Relaxed structures: P63/mmc Zr(10-10) on I4/mmm Ba4As2O(001)

5 cells of Zr(10-10) on 3 of Ba4As2O(001), with [0001] along [010]; the film is strained by −0.1% and −4.8% in the plane and +2.5% along its normal. The learned potential PET-MAD placed the film on the substrate, for up to three pairs of terminations. DFT then relaxed up to 6 Å on each side of the interface, with the rest of the substrate held and the rest of the film rigid, and the same atoms of each slab alone.

The strained slab of P63/mmc Zr(10-10) alone (Zr50), relaxed in r2SCAN+rVV10:
50
Lattice="5.1361 0 0 0 15.4082 0 0 0 25.6" pbc="T T F"
Zr 2.579 1.399 6.652
Zr 2.579 4.481 6.652
Zr 2.579 7.562 6.652
Zr 2.579 10.644 6.652
Zr 2.579 13.726 6.652
Zr 0.012 2.942 7.668
Zr 0.012 6.023 7.668
Zr 0.012 9.105 7.668
Zr 0.012 12.187 7.668
Zr 0.012 15.268 7.668
Zr 2.58 2.94 9.381
Zr 2.58 6.021 9.381
Zr 2.58 9.103 9.381
Zr 2.58 12.185 9.381
Zr 2.58 15.266 9.381
Zr 0.011 1.4 10.525
Zr 0.011 4.482 10.525
Zr 0.011 7.564 10.525
Zr 0.011 10.645 10.525
Zr 0.011 13.727 10.525
Zr 2.581 1.397 12.259
Zr 2.581 4.478 12.259
Zr 2.581 7.56 12.259
Zr 2.581 10.642 12.259
Zr 2.581 13.723 12.259
Zr 0.013 2.943 13.345
Zr 0.013 6.024 13.345
Zr 0.013 9.106 13.345
Zr 0.013 12.188 13.345
Zr 0.013 15.269 13.345
Zr 2.578 2.939 15.102
Zr 2.578 6.021 15.102
Zr 2.578 9.103 15.102
Zr 2.578 12.184 15.102
Zr 2.578 15.266 15.102
Zr 0.01 1.402 16.221
Zr 0.01 4.484 16.221
Zr 0.01 7.566 16.221
Zr 0.01 10.647 16.221
Zr 0.01 13.729 16.221
Zr 2.583 1.398 17.905
Zr 2.583 4.48 17.905
Zr 2.583 7.562 17.905
Zr 2.583 10.643 17.905
Zr 2.583 13.725 17.905
Zr 0.011 2.944 18.982
Zr 0.011 6.025 18.982
Zr 0.011 9.107 18.982
Zr 0.011 12.189 18.982
Zr 0.011 15.27 18.982
